Relaxed structures from a DFT study of the etch step (*NH)2(*O)SiF + HF(g) → (*NH)2SiF2 + *OH (HF breaking the Si-O back bond) on amorphous Si2N2O with 1.7 NH2, 3.4 OH and 3.4 NH per nm²

They can include metastable forms, forms that only their symmetry keeps from distorting, and reference structures, such as a clean host or a free molecule. Many lattices were held, and may come from another functional. Learned potentials proposed many of the starting structures, and made any amorphous part.

A slab (2 F, 24 H, 38 N, 17 O and 35 Si atoms), relaxed in r2SCAN+rVV10 with the first 43 atoms held:
116
Lattice="10.922 0 0 0.0679 10.7905 0 0 0 25" pbc="T T F"
H 0.708 9.594 6
H 10.115 7.177 6.79
N 0.896 10.101 6.853
H 7.609 5.787 6.981
H 4.85 7.588 7.139
H 3.106 3.447 7.18
H 0.412 4.178 7.151
H 6.426 8.573 7.28
H 3.903 5.499 7.486
H 7.761 3.693 7.649
O 9.733 1.228 7.785
H 4.053 0.94 7.923
N 7.094 8.241 7.956
Si 10.594 10.637 7.956
N 2.712 3.195 8.079
Si 4.576 6.609 8.206
Si 7.427 6.565 8.23
Si 10.137 7.73 8.165
N 9.49 9.339 8.226
N 7.232 0.273 8.261
Si 1.631 9.395 8.302
H 3.095 9.39 8.338
N 7.762 3.069 8.437
Si 1.142 3.917 8.402
H 6.286 0.528 8.525
Si 8.35 1.501 8.583
N 0.922 7.84 8.628
Si 3.59 1.934 8.909
Si 7.85 9.495 8.861
N 6.018 6.035 9.082
N 8.939 6.819 9.06
N 0.775 10.541 9.269
N 3.588 7.161 9.469
O 0.424 2.97 9.571
N 1.164 5.246 9.554
Si 1.85 6.815 9.665
O 4.874 2.335 9.835
O 2.588 1.441 10.069
Si 8.107 3.356 10.133
N 8.503 1.684 10.305
N 9.365 4.446 10.44
Si 9.002 6.091 10.548
Si 0.161 4.258 10.594
Si 1.459 0.439 10.608
N 7.648 9.66 10.615
Si 6.16 5.464 10.726
N 6.686 3.828 10.955
Si 3.834 7.18 11.188
Si 7.762 0.542 11.26
Si 5.56 2.571 11.294
O 10.335 6.608 11.293
N 2.104 7.256 11.348
O 2.45 10.032 11.268
N 7.52 6.309 11.383
O 4.799 5.897 11.501
N 0.433 1.043 11.884
N 6.265 1.116 11.98
O 4.393 8.373 12.145
Si 1.805 8.78 12.07
N 0.132 9.108 12.075
O 4.572 3.39 12.272
N 0.432 4.02 12.317
Si 7.957 9.214 12.327
N 8.799 10.73 12.536
Si 10.416 7.644 12.553
Si 10.466 10.617 12.679
Si 0.839 2.415 12.867
Si 7.991 6.409 13.023
N 8.815 7.91 12.977
N 2.452 2.234 13.333
N 6.638 9.334 13.433
Si 5.929 0.187 13.473
Si 3.693 3.365 13.606
Si 10.76 5.08 13.686
N 9.002 5.163 13.729
N 0.368 6.748 13.698
N 2.312 8.683 13.721
Si 3.99 8.98 13.662
N 4.313 10.684 13.755
O 3.209 4.813 14.155
O 10.905 2.149 14.264
N 6.855 6.419 14.288
O 10.732 10.473 14.304
Si 3.261 1.136 14.422
O 6.633 1 14.716
Si 6.465 8.101 14.719
N 4.409 2.407 14.832
O 6.8 3.717 14.828
Si 1.365 7.689 14.776
N 4.791 8.212 14.947
Si 7.765 5.02 14.965
N 0.605 4.57 15.138
Si 0.343 0.877 15.232
Si 6.033 2.372 15.374
H 5.329 5.705 15.374
N 2.025 0.684 15.519
H 0.352 3.655 15.481
Si 2.225 5.036 15.458
H 4.245 7.56 15.505
H 10.769 9.109 15.512
N 2.333 6.693 15.788
O 0.479 8.482 15.894
O 7.385 8.483 16.013
H 2.234 0.009 16.247
F 5.136 5.51 16.276
N 8.372 5.239 16.531
H 7.787 7.722 16.452
H 9.368 5.392 16.626
H 9.557 0.882 16.658
O 10.517 0.964 16.662
F 2.676 4.176 16.709
H 2.182 6.925 16.766
N 6.31 2.272 17.053
H 8.014 4.667 17.283
H 6.266 1.352 17.47
H 5.822 2.937 17.64

A slab (2 F, 24 H, 38 N, 17 O and 35 Si atoms), relaxed in r2SCAN+rVV10 with the first 43 atoms held:
116
Lattice="10.922 0 0 0.0679 10.7905 0 0 0 25" pbc="T T F"
H 0.708 9.594 6
H 10.115 7.177 6.79
N 0.896 10.101 6.853
H 7.609 5.787 6.981
H 4.85 7.588 7.139
H 3.106 3.447 7.18
H 0.412 4.178 7.151
H 6.426 8.573 7.28
H 3.903 5.499 7.486
H 7.761 3.693 7.649
O 9.733 1.228 7.785
H 4.053 0.94 7.923
N 7.094 8.241 7.956
Si 10.594 10.637 7.956
N 2.712 3.195 8.079
Si 4.576 6.609 8.206
Si 7.427 6.565 8.23
Si 10.137 7.73 8.165
N 9.49 9.339 8.226
N 7.232 0.273 8.261
Si 1.631 9.395 8.302
H 3.095 9.39 8.338
N 7.762 3.069 8.437
Si 1.142 3.917 8.402
H 6.286 0.528 8.525
Si 8.35 1.501 8.583
N 0.922 7.84 8.628
Si 3.59 1.934 8.909
Si 7.85 9.495 8.861
N 6.018 6.035 9.082
N 8.939 6.819 9.06
N 0.775 10.541 9.269
N 3.588 7.161 9.469
O 0.424 2.97 9.571
N 1.164 5.246 9.554
Si 1.85 6.815 9.665
O 4.874 2.335 9.835
O 2.588 1.441 10.069
Si 8.107 3.356 10.133
N 8.503 1.684 10.305
N 9.365 4.446 10.44
Si 9.002 6.091 10.548
Si 0.161 4.258 10.594
Si 1.458 0.441 10.613
N 7.652 9.653 10.613
Si 6.161 5.461 10.725
N 6.687 3.826 10.952
Si 3.832 7.202 11.181
Si 7.768 0.533 11.253
Si 5.579 2.546 11.281
O 10.331 6.619 11.291
N 2.103 7.262 11.346
O 2.441 10.032 11.287
N 7.516 6.312 11.373
O 4.799 5.911 11.511
N 0.445 1.051 11.9
N 6.27 1.093 11.961
Si 1.796 8.775 12.085
N 0.129 9.11 12.1
O 4.382 8.386 12.154
O 4.598 3.314 12.271
N 0.405 4.032 12.335
Si 7.949 9.219 12.334
N 8.799 10.731 12.533
Si 10.404 7.642 12.562
Si 10.465 10.627 12.688
Si 0.836 2.438 12.88
Si 7.974 6.419 13.017
N 8.805 7.915 12.975
N 2.442 2.305 13.372
N 6.625 9.349 13.438
Si 5.917 0.199 13.466
H 4.063 5.554 13.519
Si 3.716 3.407 13.604
Si 10.718 5.081 13.714
N 8.953 5.166 13.737
N 0.345 6.731 13.703
N 2.302 8.652 13.739
Si 3.967 8.998 13.676
N 4.297 10.704 13.776
O 3.398 4.964 13.901
O 10.893 2.167 14.268
N 6.825 6.451 14.26
O 10.705 10.504 14.317
Si 3.248 1.181 14.441
O 6.622 1.038 14.689
Si 6.435 8.103 14.71
Si 1.335 7.653 14.784
N 4.386 2.444 14.861
O 6.737 3.761 14.902
Si 7.694 5.07 14.974
N 4.754 8.196 14.951
Si 0.332 0.902 15.243
N 0.398 4.567 15.239
Si 6.006 2.38 15.393
H 4.261 7.406 15.36
H 10.769 9.16 15.41
N 2.011 0.69 15.517
H 0.071 3.642 15.495
O 0.421 8.505 15.839
N 2.196 6.657 15.896
O 7.333 8.5 16.016
H 2.285 10.775 16.216
Si 1.527 5.163 16.346
H 7.711 7.746 16.487
N 8.237 5.319 16.565
H 9.554 0.886 16.68
O 10.509 1.007 16.673
F 2.637 4.078 16.668
H 9.204 5.586 16.705
H 2.372 7.211 16.734
N 6.3 2.201 17.065
H 7.961 4.645 17.267
H 6.316 1.254 17.42
H 5.787 2.791 17.706
F 0.815 5.329 17.767

A slab (2 F, 24 H, 38 N, 17 O and 35 Si atoms), relaxed in r2SCAN+rVV10 with the first 43 atoms held:
116
Lattice="10.922 0 0 0.0679 10.7905 0 0 0 25" pbc="T T F"
H 0.708 9.594 6
H 10.115 7.177 6.79
N 0.896 10.101 6.853
H 7.609 5.787 6.981
H 4.85 7.588 7.139
H 3.106 3.447 7.18
H 0.412 4.178 7.151
H 6.426 8.573 7.28
H 3.903 5.499 7.486
H 7.761 3.693 7.649
O 9.733 1.228 7.785
H 4.053 0.94 7.923
N 7.094 8.241 7.956
Si 10.594 10.637 7.956
N 2.712 3.195 8.079
Si 4.576 6.609 8.206
Si 7.427 6.565 8.23
Si 10.137 7.73 8.165
N 9.49 9.339 8.226
N 7.232 0.273 8.261
Si 1.631 9.395 8.302
H 3.095 9.39 8.338
N 7.762 3.069 8.437
Si 1.142 3.917 8.402
H 6.286 0.528 8.525
Si 8.35 1.501 8.583
N 0.922 7.84 8.628
Si 3.59 1.934 8.909
Si 7.85 9.495 8.861
N 6.018 6.035 9.082
N 8.939 6.819 9.06
N 0.775 10.541 9.269
N 3.588 7.161 9.469
O 0.424 2.97 9.571
N 1.164 5.246 9.554
Si 1.85 6.815 9.665
O 4.874 2.335 9.835
O 2.588 1.441 10.069
Si 8.107 3.356 10.133
N 8.503 1.684 10.305
N 9.365 4.446 10.44
Si 9.002 6.091 10.548
Si 0.161 4.258 10.594
Si 1.457 0.441 10.607
N 7.649 9.661 10.616
Si 6.16 5.464 10.727
N 6.687 3.829 10.955
Si 3.835 7.182 11.187
Si 7.762 0.543 11.262
Si 5.56 2.571 11.294
O 10.334 6.609 11.293
N 2.104 7.258 11.348
O 2.448 10.035 11.27
N 7.52 6.309 11.384
O 4.799 5.898 11.501
N 0.43 1.044 11.883
N 6.266 1.119 11.983
O 4.394 8.376 12.143
Si 1.803 8.782 12.069
N 0.13 9.109 12.074
O 4.569 3.393 12.265
N 0.431 4.02 12.317
Si 7.956 9.215 12.328
N 8.798 10.731 12.538
Si 10.415 7.644 12.554
Si 10.466 10.617 12.679
Si 0.839 2.415 12.867
Si 7.99 6.409 13.024
N 8.814 7.91 12.98
N 2.453 2.233 13.327
N 6.638 9.335 13.433
Si 5.929 0.189 13.476
Si 3.689 3.368 13.598
Si 10.763 5.081 13.687
N 9.005 5.165 13.729
N 0.369 6.749 13.697
N 2.312 8.684 13.719
Si 3.99 8.981 13.661
N 4.313 10.685 13.755
O 3.199 4.816 14.135
O 10.907 2.149 14.265
N 6.854 6.416 14.291
O 10.736 10.473 14.304
Si 3.263 1.14 14.418
O 6.629 0.997 14.724
Si 6.465 8.104 14.719
N 4.411 2.412 14.823
O 6.815 3.708 14.814
Si 1.368 7.69 14.774
N 4.791 8.211 14.945
Si 7.772 5.013 14.965
N 0.608 4.573 15.14
Si 0.348 0.876 15.231
H 5.393 5.735 15.33
Si 6.032 2.376 15.37
Si 2.231 5.038 15.449
N 2.03 0.689 15.519
H 0.355 3.658 15.484
H 4.246 7.549 15.493
H 10.773 9.109 15.51
N 2.337 6.695 15.784
O 0.481 8.481 15.893
O 7.382 8.482 16.014
F 5.135 5.505 16.211
H 2.242 0.021 16.253
N 8.366 5.232 16.535
H 7.784 7.723 16.457
H 9.36 5.391 16.64
H 9.564 0.854 16.657
O 10.522 0.955 16.662
F 2.691 4.175 16.693
H 2.184 6.925 16.76
N 6.296 2.297 17.053
H 8.007 4.648 17.278
H 6.244 1.383 17.481
H 5.79 2.966 17.621

A slab (2 F, 24 H, 38 N, 17 O and 35 Si atoms), relaxed in r2SCAN+rVV10 with the first 43 atoms held:
116
Lattice="10.922 0 0 0.0679 10.7905 0 0 0 25" pbc="T T F"
H 0.708 9.594 6
H 10.115 7.177 6.79
N 0.896 10.101 6.853
H 7.609 5.787 6.981
H 4.85 7.588 7.139
H 3.106 3.447 7.18
H 0.412 4.178 7.151
H 6.426 8.573 7.28
H 3.903 5.499 7.486
H 7.761 3.693 7.649
O 9.733 1.228 7.785
H 4.053 0.94 7.923
N 7.094 8.241 7.956
Si 10.594 10.637 7.956
N 2.712 3.195 8.079
Si 4.576 6.609 8.206
Si 7.427 6.565 8.23
Si 10.137 7.73 8.165
N 9.49 9.339 8.226
N 7.232 0.273 8.261
Si 1.631 9.395 8.302
H 3.095 9.39 8.338
N 7.762 3.069 8.437
Si 1.142 3.917 8.402
H 6.286 0.528 8.525
Si 8.35 1.501 8.583
N 0.922 7.84 8.628
Si 3.59 1.934 8.909
Si 7.85 9.495 8.861
N 6.018 6.035 9.082
N 8.939 6.819 9.06
N 0.775 10.541 9.269
N 3.588 7.161 9.469
O 0.424 2.97 9.571
N 1.164 5.246 9.554
Si 1.85 6.815 9.665
O 4.874 2.335 9.835
O 2.588 1.441 10.069
Si 8.107 3.356 10.133
N 8.503 1.684 10.305
N 9.365 4.446 10.44
Si 9.002 6.091 10.548
Si 0.161 4.258 10.594
Si 1.457 0.44 10.608
N 7.653 9.662 10.612
Si 6.162 5.466 10.729
N 6.688 3.829 10.955
Si 3.833 7.177 11.186
Si 7.766 0.543 11.264
Si 5.56 2.574 11.292
O 10.333 6.615 11.291
N 2.103 7.258 11.347
O 2.448 10.033 11.27
N 7.522 6.308 11.396
O 4.799 5.895 11.501
N 0.43 1.041 11.885
N 6.27 1.123 11.989
O 4.396 8.37 12.137
Si 1.806 8.78 12.072
N 0.134 9.11 12.091
O 4.566 3.394 12.259
N 0.438 4.024 12.312
Si 7.961 9.208 12.317
N 8.798 10.726 12.54
Si 10.421 7.641 12.56
Si 10.466 10.619 12.691
Si 0.838 2.42 12.861
Si 8.002 6.404 13.039
N 8.818 7.91 12.983
N 2.451 2.229 13.32
N 6.632 9.326 13.407
Si 5.923 0.177 13.464
Si 3.689 3.363 13.592
Si 10.773 5.073 13.692
N 9.017 5.158 13.726
N 0.378 6.744 13.697
N 2.321 8.675 13.719
Si 3.996 8.968 13.657
N 4.311 10.671 13.748
O 3.208 4.809 14.137
O 10.894 2.161 14.248
N 6.89 6.416 14.336
O 10.717 10.487 14.324
Si 3.258 1.129 14.403
O 6.617 0.95 14.75
Si 6.475 8.101 14.707
N 4.417 2.394 14.804
O 6.834 3.671 14.753
Si 1.379 7.679 14.776
N 4.801 8.196 14.94
Si 7.798 4.97 14.969
N 0.636 4.561 15.126
Si 0.345 0.906 15.228
Si 6.036 2.368 15.346
H 5.446 5.728 15.352
N 2.025 0.676 15.502
Si 2.246 5.029 15.455
H 4.256 7.526 15.48
H 10.803 9.118 15.505
H 0.29 3.744 15.604
N 2.356 6.689 15.783
O 0.506 8.488 15.894
O 7.425 8.496 15.978
H 7.513 9.443 16.126
F 5.127 5.457 16.202
H 2.29 10.755 16.198
N 8.411 4.943 16.528
O 10.537 1.037 16.667
H 9.592 1.217 16.666
F 2.699 4.174 16.708
H 2.202 6.92 16.76
H 8.996 5.685 16.881
N 6.306 2.346 17.035
H 7.95 4.415 17.252
H 6.12 1.474 17.512
H 5.841 3.091 17.542

A slab (2 F, 24 H, 38 N, 17 O and 35 Si atoms), relaxed in r2SCAN+rVV10 with the first 43 atoms held:
116
Lattice="10.922 0 0 0.0679 10.7905 0 0 0 25" pbc="T T F"
H 0.708 9.594 6
H 10.115 7.177 6.79
N 0.896 10.101 6.853
H 7.609 5.787 6.981
H 4.85 7.588 7.139
H 3.106 3.447 7.18
H 0.412 4.178 7.151
H 6.426 8.573 7.28
H 3.903 5.499 7.486
H 7.761 3.693 7.649
O 9.733 1.228 7.785
H 4.053 0.94 7.923
N 7.094 8.241 7.956
Si 10.594 10.637 7.956
N 2.712 3.195 8.079
Si 4.576 6.609 8.206
Si 7.427 6.565 8.23
Si 10.137 7.73 8.165
N 9.49 9.339 8.226
N 7.232 0.273 8.261
Si 1.631 9.395 8.302
H 3.095 9.39 8.338
N 7.762 3.069 8.437
Si 1.142 3.917 8.402
H 6.286 0.528 8.525
Si 8.35 1.501 8.583
N 0.922 7.84 8.628
Si 3.59 1.934 8.909
Si 7.85 9.495 8.861
N 6.018 6.035 9.082
N 8.939 6.819 9.06
N 0.775 10.541 9.269
N 3.588 7.161 9.469
O 0.424 2.97 9.571
N 1.164 5.246 9.554
Si 1.85 6.815 9.665
O 4.874 2.335 9.835
O 2.588 1.441 10.069
Si 8.107 3.356 10.133
N 8.503 1.684 10.305
N 9.365 4.446 10.44
Si 9.002 6.091 10.548
Si 0.161 4.258 10.594
Si 1.456 0.442 10.607
N 7.652 9.66 10.613
Si 6.162 5.466 10.729
N 6.687 3.829 10.954
Si 3.833 7.181 11.187
Si 7.763 0.542 11.261
Si 5.561 2.572 11.292
O 10.333 6.61 11.294
N 2.103 7.258 11.347
O 2.447 10.035 11.269
N 7.524 6.306 11.394
O 4.8 5.899 11.502
N 0.427 1.044 11.882
N 6.267 1.12 11.98
O 4.393 8.377 12.138
Si 1.802 8.782 12.068
N 0.13 9.108 12.076
O 4.568 3.391 12.262
N 0.43 4.022 12.316
Si 7.958 9.209 12.321
N 8.796 10.727 12.539
Si 10.418 7.642 12.558
Si 10.465 10.617 12.68
Si 0.833 2.418 12.866
Si 8.001 6.404 13.037
N 8.817 7.91 12.985
N 2.448 2.229 13.319
N 6.631 9.331 13.413
Si 5.929 0.188 13.467
Si 3.681 3.369 13.589
Si 10.77 5.077 13.698
N 9.013 5.165 13.749
N 0.377 6.747 13.696
N 2.313 8.686 13.716
Si 3.99 8.983 13.654
N 4.315 10.685 13.752
O 3.201 4.819 14.126
O 10.897 2.15 14.26
N 6.869 6.418 14.313
O 10.731 10.474 14.307
Si 3.259 1.138 14.411
O 6.629 0.988 14.726
Si 6.459 8.098 14.704
N 4.398 2.414 14.818
O 6.864 3.652 14.782
Si 1.376 7.685 14.774
N 4.788 8.207 14.938
Si 7.779 4.985 14.977
N 0.636 4.563 15.13
Si 0.352 0.883 15.224
H 5.432 5.752 15.316
Si 6.007 2.372 15.365
N 2.03 0.687 15.514
Si 2.247 5.037 15.45
H 4.24 7.541 15.48
H 10.783 9.101 15.514
H 0.3 3.735 15.596
N 2.356 6.696 15.779
O 0.498 8.482 15.898
O 7.393 8.452 16.001
H 2.241 0.013 16.243
F 5.127 5.488 16.174
H 7.264 9.342 16.347
H 9.567 0.893 16.628
N 8.355 5.038 16.561
O 10.525 0.963 16.66
F 2.71 4.184 16.703
H 8.924 5.831 16.83
H 2.2 6.925 16.756
N 6.036 2.263 17.06
H 7.697 4.806 17.293
H 6.891 2.214 17.591
H 5.33 2.79 17.555

A slab (2 F, 24 H, 38 N, 17 O and 35 Si atoms), relaxed in r2SCAN+rVV10 with the first 43 atoms held:
116
Lattice="10.922 0 0 0.0679 10.7905 0 0 0 25" pbc="T T F"
H 0.708 9.594 6
H 10.115 7.177 6.79
N 0.896 10.101 6.853
H 7.609 5.787 6.981
H 4.85 7.588 7.139
H 3.106 3.447 7.18
H 0.412 4.178 7.151
H 6.426 8.573 7.28
H 3.903 5.499 7.486
H 7.761 3.693 7.649
O 9.733 1.228 7.785
H 4.053 0.94 7.923
N 7.094 8.241 7.956
Si 10.594 10.637 7.956
N 2.712 3.195 8.079
Si 4.576 6.609 8.206
Si 7.427 6.565 8.23
Si 10.137 7.73 8.165
N 9.49 9.339 8.226
N 7.232 0.273 8.261
Si 1.631 9.395 8.302
H 3.095 9.39 8.338
N 7.762 3.069 8.437
Si 1.142 3.917 8.402
H 6.286 0.528 8.525
Si 8.35 1.501 8.583
N 0.922 7.84 8.628
Si 3.59 1.934 8.909
Si 7.85 9.495 8.861
N 6.018 6.035 9.082
N 8.939 6.819 9.06
N 0.775 10.541 9.269
N 3.588 7.161 9.469
O 0.424 2.97 9.571
N 1.164 5.246 9.554
Si 1.85 6.815 9.665
O 4.874 2.335 9.835
O 2.588 1.441 10.069
Si 8.107 3.356 10.133
N 8.503 1.684 10.305
N 9.365 4.446 10.44
Si 9.002 6.091 10.548
Si 0.161 4.258 10.594
Si 1.459 0.44 10.607
N 7.651 9.656 10.612
Si 6.161 5.464 10.728
N 6.687 3.827 10.955
Si 3.834 7.177 11.188
Si 7.762 0.537 11.253
Si 5.564 2.566 11.292
O 10.339 6.601 11.293
N 2.102 7.253 11.349
O 2.452 10.032 11.263
N 7.523 6.307 11.382
O 4.795 5.891 11.497
N 0.44 1.042 11.889
N 6.259 1.104 11.959
O 4.383 8.373 12.145
Si 1.805 8.781 12.061
N 0.133 9.107 12.068
O 4.592 3.373 12.296
N 0.42 4.019 12.327
Si 7.955 9.212 12.326
Si 10.417 7.642 12.548
N 8.799 10.729 12.532
Si 10.465 10.614 12.676
Si 0.844 2.415 12.874
Si 7.99 6.412 13.026
N 8.82 7.911 12.97
N 2.457 2.24 13.352
N 6.63 9.333 13.422
Si 5.924 0.183 13.454
Si 3.71 3.358 13.626
Si 10.731 5.075 13.698
N 0.359 6.742 13.704
N 2.303 8.688 13.715
Si 3.983 8.981 13.664
N 8.977 5.159 13.762
N 4.309 10.686 13.758
O 3.215 4.814 14.152
O 10.909 2.145 14.271
N 6.839 6.44 14.261
O 10.731 10.465 14.301
Si 3.259 1.134 14.44
O 6.636 1.013 14.672
Si 6.443 8.092 14.708
Si 1.356 7.701 14.766
N 4.402 2.406 14.877
O 6.759 3.741 14.915
Si 7.695 5.067 14.987
N 4.772 8.216 14.954
Si 0.337 0.865 15.234
N 0.599 4.563 15.15
Si 6.042 2.349 15.4
Si 2.208 5.06 15.414
H 4.253 7.477 15.421
N 2.019 0.673 15.529
H 0.358 3.637 15.477
H 10.744 9.089 15.537
N 2.333 6.703 15.778
O 0.479 8.48 15.903
O 7.36 8.476 16.005
H 2.293 10.776 16.247
H 7.768 7.707 16.43
N 8.285 5.37 16.552
H 9.544 0.916 16.656
O 10.507 0.958 16.662
F 2.747 4.242 16.697
H 9.283 5.49 16.665
H 2.148 6.929 16.75
N 6.377 2.127 17.051
H 4.316 4.563 17.193
H 7.882 4.881 17.339
H 6.303 1.193 17.427
F 5.185 4.839 17.417
H 6.066 2.819 17.717

A slab (2 F, 24 H, 38 N, 17 O and 35 Si atoms), relaxed in r2SCAN+rVV10 with the first 43 atoms held:
116
Lattice="10.922 0 0 0.0679 10.7905 0 0 0 25" pbc="T T F"
H 0.708 9.594 6
H 10.115 7.177 6.79
N 0.896 10.101 6.853
H 7.609 5.787 6.981
H 4.85 7.588 7.139
H 3.106 3.447 7.18
H 0.412 4.178 7.151
H 6.426 8.573 7.28
H 3.903 5.499 7.486
H 7.761 3.693 7.649
O 9.733 1.228 7.785
H 4.053 0.94 7.923
N 7.094 8.241 7.956
Si 10.594 10.637 7.956
N 2.712 3.195 8.079
Si 4.576 6.609 8.206
Si 7.427 6.565 8.23
Si 10.137 7.73 8.165
N 9.49 9.339 8.226
N 7.232 0.273 8.261
Si 1.631 9.395 8.302
H 3.095 9.39 8.338
N 7.762 3.069 8.437
Si 1.142 3.917 8.402
H 6.286 0.528 8.525
Si 8.35 1.501 8.583
N 0.922 7.84 8.628
Si 3.59 1.934 8.909
Si 7.85 9.495 8.861
N 6.018 6.035 9.082
N 8.939 6.819 9.06
N 0.775 10.541 9.269
N 3.588 7.161 9.469
O 0.424 2.97 9.571
N 1.164 5.246 9.554
Si 1.85 6.815 9.665
O 4.874 2.335 9.835
O 2.588 1.441 10.069
Si 8.107 3.356 10.133
N 8.503 1.684 10.305
N 9.365 4.446 10.44
Si 9.002 6.091 10.548
Si 0.161 4.258 10.594
Si 1.458 0.441 10.613
N 7.653 9.654 10.613
Si 6.162 5.461 10.725
N 6.687 3.826 10.953
Si 3.831 7.204 11.18
Si 7.768 0.532 11.252
Si 5.579 2.544 11.281
O 10.331 6.621 11.29
N 2.103 7.261 11.347
O 2.441 10.031 11.285
N 7.516 6.313 11.374
O 4.798 5.911 11.512
N 0.448 1.051 11.901
N 6.269 1.091 11.959
Si 1.796 8.775 12.085
N 0.129 9.11 12.099
O 4.382 8.387 12.153
O 4.597 3.309 12.272
N 0.406 4.032 12.335
Si 7.949 9.22 12.334
N 8.8 10.732 12.534
Si 10.404 7.643 12.561
Si 10.465 10.627 12.689
Si 0.839 2.439 12.881
Si 7.975 6.42 13.018
N 8.805 7.916 12.976
N 2.443 2.308 13.378
H 4.068 5.536 13.444
N 6.623 9.348 13.436
Si 5.916 0.198 13.465
Si 3.722 3.406 13.61
Si 10.718 5.082 13.712
N 8.953 5.165 13.734
N 0.345 6.73 13.702
N 2.302 8.651 13.738
Si 3.967 8.996 13.677
N 4.296 10.703 13.779
O 3.428 4.969 13.9
O 10.893 2.166 14.267
N 6.826 6.451 14.261
O 10.707 10.503 14.317
Si 3.248 1.18 14.446
O 6.623 1.037 14.686
Si 6.434 8.102 14.71
Si 1.335 7.651 14.782
N 4.389 2.442 14.868
O 6.737 3.762 14.904
Si 7.696 5.069 14.974
N 4.753 8.192 14.951
Si 0.331 0.902 15.243
N 0.396 4.566 15.236
H 4.266 7.387 15.337
Si 6.011 2.378 15.396
H 10.777 9.162 15.407
N 2.009 0.689 15.52
H 0.079 3.635 15.484
O 0.424 8.504 15.838
N 2.197 6.652 15.89
O 7.331 8.506 16.014
H 2.281 10.77 16.217
Si 1.524 5.162 16.345
H 7.733 7.759 16.476
N 8.253 5.319 16.559
H 9.548 0.912 16.675
O 10.506 1.011 16.671
F 2.632 4.074 16.667
H 9.226 5.567 16.689
H 2.396 7.206 16.722
N 6.314 2.194 17.064
H 7.965 4.663 17.274
H 6.326 1.246 17.418
H 5.814 2.788 17.712
F 0.812 5.33 17.765

A slab (2 F, 24 H, 38 N, 17 O and 35 Si atoms), relaxed in r2SCAN+rVV10 with the first 43 atoms held:
116
Lattice="10.922 0 0 0.0679 10.7905 0 0 0 25" pbc="T T F"
H 0.708 9.594 6
H 10.115 7.177 6.79
N 0.896 10.101 6.853
H 7.609 5.787 6.981
H 4.85 7.588 7.139
H 3.106 3.447 7.18
H 0.412 4.178 7.151
H 6.426 8.573 7.28
H 3.903 5.499 7.486
H 7.761 3.693 7.649
O 9.733 1.228 7.785
H 4.053 0.94 7.923
N 7.094 8.241 7.956
Si 10.594 10.637 7.956
N 2.712 3.195 8.079
Si 4.576 6.609 8.206
Si 7.427 6.565 8.23
Si 10.137 7.73 8.165
N 9.49 9.339 8.226
N 7.232 0.273 8.261
Si 1.631 9.395 8.302
H 3.095 9.39 8.338
N 7.762 3.069 8.437
Si 1.142 3.917 8.402
H 6.286 0.528 8.525
Si 8.35 1.501 8.583
N 0.922 7.84 8.628
Si 3.59 1.934 8.909
Si 7.85 9.495 8.861
N 6.018 6.035 9.082
N 8.939 6.819 9.06
N 0.775 10.541 9.269
N 3.588 7.161 9.469
O 0.424 2.97 9.571
N 1.164 5.246 9.554
Si 1.85 6.815 9.665
O 4.874 2.335 9.835
O 2.588 1.441 10.069
Si 8.107 3.356 10.133
N 8.503 1.684 10.305
N 9.365 4.446 10.44
Si 9.002 6.091 10.548
Si 0.161 4.258 10.594
Si 1.457 0.44 10.612
N 7.646 9.658 10.615
Si 6.161 5.463 10.726
N 6.689 3.828 10.955
Si 3.85 7.209 11.18
Si 7.762 0.538 11.256
Si 5.572 2.556 11.282
O 10.335 6.616 11.288
O 2.437 10.027 11.286
N 7.516 6.316 11.374
N 2.116 7.244 11.36
O 4.801 5.915 11.498
N 0.423 1.046 11.88
N 6.263 1.105 11.968
Si 1.802 8.77 12.091
N 0.133 9.102 12.099
O 4.567 3.342 12.238
O 4.38 8.402 12.153
N 0.414 4.034 12.337
Si 7.947 9.224 12.336
N 8.796 10.734 12.535
Si 10.405 7.637 12.561
Si 10.462 10.62 12.68
Si 0.825 2.423 12.864
Si 7.969 6.427 13.019
N 8.808 7.919 12.971
H 2.82 5.41 13.115
N 2.437 2.248 13.308
N 6.628 9.363 13.445
Si 5.913 0.208 13.474
Si 3.662 3.409 13.555
Si 10.695 5.073 13.724
N 8.94 5.164 13.731
N 0.349 6.718 13.7
N 2.301 8.644 13.745
Si 3.968 8.994 13.687
N 4.299 10.701 13.797
O 3.218 4.935 13.857
O 10.889 2.171 14.256
N 6.841 6.475 14.276
O 10.717 10.506 14.308
Si 3.239 1.185 14.426
O 6.592 1.066 14.699
Si 6.435 8.118 14.718
N 4.353 2.491 14.829
Si 1.325 7.652 14.792
O 6.722 3.782 14.892
Si 7.684 5.084 14.979
N 4.75 8.187 14.961
Si 0.331 0.91 15.235
N 0.347 4.568 15.26
H 4.295 7.325 15.255
Si 5.97 2.417 15.382
H 10.772 9.173 15.395
N 2.009 0.716 15.52
H 10.911 3.661 15.536
O 0.401 8.505 15.834
N 2.178 6.637 15.886
O 7.329 8.544 16.018
H 2.224 0.049 16.253
Si 1.502 5.152 16.35
H 7.701 7.803 16.511
N 8.228 5.306 16.571
H 9.548 0.861 16.666
O 10.499 1.013 16.661
F 2.613 4.066 16.664
H 9.189 5.591 16.719
H 2.456 7.179 16.702
N 6.226 2.244 17.06
H 7.96 4.615 17.26
H 6.259 1.299 17.418
H 5.693 2.827 17.691
F 0.803 5.315 17.778
